Relaxed structures: P4/nmm BaHCl(001) on I-42d CuGaS2(110)

6 cells of BaHCl(001) on 3 of CuGaS2(110), with [110] along [1-11]; the film is strained by +4.3% and −1.4% in the plane and −1.6% along its normal. The learned potential PET-MAD placed the film on the substrate, for up to three pairs of terminations. DFT then relaxed up to 6 Å on each side of the interface, with the rest of the substrate held and the rest of the film rigid, and the same atoms of each slab alone.

The interface (36 Ba, 36 Cl, 36 Cu, 36 Ga, 36 H and 72 S atoms), relaxed in r2SCAN+rVV10:
252
Lattice="6.4373 0 0 0.2435 18.2918 0 0 0 56" pbc="T T F"
S 3.248 2.337 6.806
S 1.183 8.434 6.806
S 5.556 14.531 6.806
S 5.389 5.406 7.131
S 3.324 11.504 7.131
S 1.26 17.601 7.131
Ga 2.929 0.373 7.651
Cu 5.068 3.237 7.66
Ga 0.864 6.47 7.651
Cu 3.003 9.334 7.66
Ga 5.237 12.568 7.651
Cu 0.939 15.431 7.66
Cu 2.353 2.87 8.828
Cu 0.289 8.968 8.828
Cu 4.661 15.065 8.828
S 0.088 2.283 9.039
S 2.195 5.25 9.006
Ga 4.312 6.092 9.003
S 4.461 8.38 9.039
S 6.568 11.347 9.006
Ga 2.247 12.189 9.003
S 2.397 14.477 9.039
S 4.503 17.445 9.006
Ga 6.62 18.287 9.003
S 3.263 2.287 10.872
Ga 5.424 3.061 10.882
S 5.42 5.346 10.89
Cu 1.143 6.093 10.868
S 1.199 8.384 10.872
Ga 3.359 9.158 10.882
S 3.355 11.443 10.89
Cu 5.516 12.19 10.868
S 5.572 14.482 10.872
Ga 1.295 15.255 10.882
S 1.29 17.541 10.89
Cu 3.451 18.287 10.868
Cu 0 0 12.758
S 6.467 2.285 12.76
Ga 2.186 3.049 12.758
S 2.218 5.337 12.757
Cu 4.373 6.097 12.758
S 4.402 8.382 12.76
Ga 0.122 9.146 12.758
S 0.153 11.434 12.757
Cu 2.308 12.194 12.758
S 2.337 14.48 12.76
Ga 4.495 15.243 12.758
S 4.526 17.531 12.757
Ga 3.219 0 14.634
S 3.25 2.288 14.636
Cu 5.405 3.049 14.634
S 5.434 5.334 14.632
Ga 1.154 6.097 14.634
S 1.185 8.385 14.636
Cu 3.34 9.146 14.634
S 3.37 11.431 14.632
Ga 5.527 12.194 14.634
S 5.558 14.482 14.636
Cu 1.276 15.243 14.634
S 1.305 17.528 14.632
Ga 0 0 16.51
S 0.031 2.288 16.508
Cu 2.186 3.049 16.51
S 2.216 5.334 16.512
Ga 4.373 6.097 16.51
S 4.404 8.385 16.508
Cu 0.122 9.146 16.51
S 6.588 11.431 16.512
Ga 2.308 12.194 16.51
S 2.34 14.482 16.508
Cu 4.495 15.243 16.51
S 4.524 17.528 16.512
Cu 3.219 0 18.386
S 3.248 2.285 18.384
Ga 5.405 3.049 18.386
S 5.436 5.337 18.387
Cu 1.154 6.097 18.386
S 1.183 8.382 18.384
Ga 3.34 9.146 18.386
S 3.372 11.434 18.387
Cu 5.527 12.194 18.386
S 5.556 14.48 18.384
Ga 1.276 15.243 18.386
S 1.307 17.531 18.387
Cu 0 0 20.261
S 6.467 2.285 20.263
Ga 2.186 3.049 20.261
S 2.218 5.337 20.26
Cu 4.373 6.097 20.261
S 4.402 8.382 20.263
Ga 0.122 9.146 20.261
S 0.153 11.434 20.26
Cu 2.308 12.194 20.261
S 2.337 14.48 20.263
Ga 4.495 15.243 20.261
S 4.526 17.531 20.26
Ga 3.219 0 22.137
S 3.25 2.288 22.139
Cu 5.405 3.049 22.137
S 5.434 5.334 22.136
Ga 1.154 6.097 22.137
S 1.185 8.385 22.139
Cu 3.34 9.146 22.137
S 3.37 11.431 22.136
Ga 5.527 12.194 22.137
S 5.558 14.482 22.139
Cu 1.276 15.243 22.137
S 1.305 17.528 22.136
Ga 0.021 0.047 23.997
S 6.439 2.319 24.01
Cu 2.169 3.066 24.006
Ga 4.371 6.09 24.026
S 4.385 8.381 24.027
S 0.169 11.388 23.986
Ga 2.31 12.18 24.002
S 2.344 14.473 23.973
Cu 4.466 15.285 23.972
S 4.541 17.558 24.038
S 2.198 5.354 24.053
Cu 0.13 9.085 24.062
S 5.609 14.394 25.73
Ga 1.268 15.266 25.829
S 3.18 2.204 25.863
Ga 5.301 3.048 25.887
S 5.444 5.34 25.905
Ga 3.312 9.122 25.925
S 3.408 11.413 25.85
Cu 5.585 12.111 25.878
S 1.374 17.538 25.851
S 1.158 8.351 25.983
Cu 1.254 6.01 26.085
Cu 3.623 18.173 26.111
Ga 4.286 15.479 27.116
Cu 6.058 0.09 27.244
Cu 3.953 6.199 27.35
Cu 1.994 12.334 27.279
Ga 1.987 3.07 27.631
Ga 6.424 9.429 27.631
S 6.294 2.251 27.745
S 2.349 14.514 27.676
S 4.362 8.428 27.818
S 6.455 11.628 27.894
S 2.093 5.243 28.061
S 4.54 17.393 28.091
Cl 2.849 1.658 29.303
Cl 0.822 9.096 29.83
Cl 3.729 12.6 30.217
Cl 0.501 15.718 30.373
Cl 3.874 6.558 30.667
Cl 0.331 3.548 30.783
Ba 0.55 12.638 31.038
Ba 0.347 0.509 31.139
Ba 3.808 9.569 31.141
Ba 3.755 15.635 31.08
Ba 0.547 6.471 31.365
Ba 3.654 3.634 31.457
H 2.104 11.081 32.529
H 5.454 11.095 32.536
H 2.268 17.289 32.499
H 5.298 17.286 32.509
H 5.133 1.832 32.639
H 2.054 1.859 32.643
H 2.123 8.183 32.647
H 5.358 14.147 32.582
H 2.173 14.157 32.598
H 5.447 8.203 32.661
H 2.09 5.068 32.853
H 5.319 5.072 32.881
Ba 3.771 12.634 34.036
Ba 0.559 15.702 33.988
Ba 0.435 3.478 34.109
Ba 3.74 6.623 34.118
Ba 0.555 9.63 34.149
Ba 3.582 0.428 34.168
Cl 0.399 0.462 35.069
Cl 3.659 3.511 35.069
Cl 0.48 6.559 35.069
Cl 3.74 9.608 35.069
Cl 0.562 12.657 35.069
Cl 3.821 15.705 35.069
Cl 3.62 0.463 37.268
Cl 0.442 3.511 37.268
Cl 3.701 6.56 37.268
Cl 0.523 9.608 37.268
Cl 3.782 12.657 37.268
Cl 0.604 15.706 37.268
Ba 0.397 0.462 38.243
Ba 3.656 3.511 38.243
Ba 0.478 6.559 38.243
Ba 3.737 9.608 38.243
Ba 0.559 12.657 38.243
Ba 3.818 15.705 38.243
H 2.026 1.988 39.703
H 5.247 1.987 39.709
H 2.069 5.036 39.709
H 5.285 5.037 39.703
H 2.107 8.085 39.703
H 5.328 8.085 39.709
H 2.15 11.133 39.709
H 5.366 11.134 39.703
H 2.188 14.183 39.703
H 5.409 14.182 39.709
H 2.231 17.23 39.709
H 5.447 17.231 39.703
Ba 3.616 0.464 41.169
Ba 0.438 3.513 41.169
Ba 3.697 6.561 41.169
Ba 0.519 9.61 41.169
Ba 3.779 12.659 41.169
Ba 0.6 15.707 41.169
Cl 0.399 0.462 42.145
Cl 3.659 3.511 42.145
Cl 0.48 6.559 42.145
Cl 3.74 9.608 42.145
Cl 0.562 12.657 42.145
Cl 3.821 15.705 42.145
Cl 3.62 0.463 44.344
Cl 0.442 3.511 44.344
Cl 3.701 6.56 44.344
Cl 0.523 9.608 44.344
Cl 3.782 12.657 44.344
Cl 0.604 15.706 44.344
Ba 0.388 0.464 45.313
Ba 3.647 3.513 45.313
Ba 0.469 6.561 45.313
Ba 3.728 9.61 45.313
Ba 0.55 12.659 45.313
Ba 3.81 15.707 45.313
H 2.02 1.989 46.761
H 5.24 1.986 46.764
H 2.062 5.034 46.764
H 5.279 5.038 46.761
H 2.101 8.087 46.761
H 5.321 8.083 46.764
H 2.143 11.131 46.764
H 5.36 11.135 46.761
H 2.182 14.184 46.761
H 5.402 14.18 46.764
H 2.224 17.229 46.764
H 5.441 17.233 46.761
Ba 3.613 0.469 48.221
Ba 0.435 3.518 48.221
Ba 3.694 6.567 48.221
Ba 0.516 9.615 48.221
Ba 3.776 12.664 48.221
Ba 0.598 15.713 48.221
Cl 0.397 0.47 49.231
Cl 3.656 3.518 49.231
Cl 0.478 6.567 49.231
Cl 3.737 9.616 49.231
Cl 0.559 12.664 49.231
Cl 3.818 15.713 49.231

The strained slab of P4/nmm BaHCl(001) alone (36 Ba, 36 Cl and 36 H atoms), relaxed in r2SCAN+rVV10:
108
Lattice="6.4373 0 0 0.2435 18.2918 0 0 0 33.6" pbc="T T F"
Cl 3.626 0.455 7.28
Cl 0.44 3.512 7.296
Cl 3.698 6.558 7.29
Cl 0.518 9.61 7.282
Cl 3.781 12.657 7.282
Cl 0.606 15.706 7.273
Ba 0.4 0.463 8.29
Ba 3.656 3.509 8.296
Ba 0.476 6.561 8.295
Ba 3.738 9.613 8.292
Ba 0.561 12.66 8.291
Ba 3.821 15.705 8.29
H 2.029 1.976 9.748
H 5.285 5.03 9.75
H 2.105 8.081 9.749
H 5.366 11.13 9.748
H 2.189 14.177 9.745
H 5.408 14.179 9.747
H 2.232 17.226 9.748
H 5.449 17.223 9.746
H 5.244 1.979 9.751
H 2.066 5.033 9.752
H 5.323 8.084 9.751
H 2.147 11.133 9.75
Ba 3.619 0.46 11.196
Ba 0.44 3.509 11.195
Ba 3.695 6.558 11.194
Ba 0.519 9.607 11.194
Ba 3.78 12.655 11.197
Ba 0.604 15.705 11.198
Cl 0.399 0.458 12.165
Cl 3.659 3.506 12.165
Cl 0.481 6.555 12.165
Cl 3.74 9.604 12.165
Cl 0.562 12.652 12.165
Cl 3.821 15.701 12.165
Cl 3.62 0.458 14.364
Cl 0.442 3.507 14.364
Cl 3.701 6.555 14.364
Cl 0.523 9.604 14.364
Cl 3.782 12.653 14.364
Cl 0.604 15.701 14.364
Ba 0.397 0.458 15.34
Ba 3.656 3.506 15.34
Ba 0.478 6.555 15.34
Ba 3.738 9.604 15.34
Ba 0.559 12.652 15.34
Ba 3.819 15.701 15.34
H 2.026 1.984 16.799
H 5.247 1.983 16.805
H 2.069 5.032 16.805
H 5.285 5.032 16.799
H 2.107 8.081 16.799
H 5.328 8.08 16.805
H 2.15 11.129 16.805
H 5.367 11.13 16.799
H 2.188 14.178 16.799
H 5.409 14.178 16.805
H 2.231 17.226 16.805
H 5.448 17.227 16.799
Ba 3.616 0.46 18.265
Ba 0.438 3.508 18.265
Ba 3.697 6.557 18.265
Ba 0.519 9.606 18.265
Ba 3.779 12.654 18.265
Ba 0.601 15.703 18.265
Cl 0.399 0.458 19.241
Cl 3.659 3.506 19.241
Cl 0.481 6.555 19.241
Cl 3.74 9.604 19.241
Cl 0.562 12.652 19.241
Cl 3.821 15.701 19.241
Cl 3.62 0.458 21.44
Cl 0.442 3.507 21.44
Cl 3.701 6.555 21.44
Cl 0.523 9.604 21.44
Cl 3.782 12.653 21.44
Cl 0.604 15.701 21.44
Ba 0.388 0.46 22.409
Ba 3.647 3.509 22.409
Ba 0.469 6.557 22.409
Ba 3.729 9.606 22.409
Ba 0.55 12.654 22.409
Ba 3.81 15.703 22.409
H 2.02 1.985 23.857
H 5.24 1.981 23.86
H 2.062 5.03 23.86
H 5.279 5.034 23.857
H 2.101 8.082 23.857
H 5.321 8.079 23.86
H 2.143 11.127 23.86
H 5.36 11.131 23.857
H 2.182 14.18 23.857
H 5.402 14.176 23.86
H 2.224 17.224 23.86
H 5.441 17.228 23.857
Ba 3.614 0.465 25.318
Ba 0.435 3.514 25.318
Ba 3.695 6.562 25.318
Ba 0.517 9.611 25.318
Ba 3.776 12.66 25.318
Ba 0.598 15.708 25.318
Cl 0.397 0.465 26.327
Cl 3.656 3.514 26.327
Cl 0.478 6.563 26.327
Cl 3.737 9.611 26.327
Cl 0.559 12.66 26.327
Cl 3.818 15.709 26.327
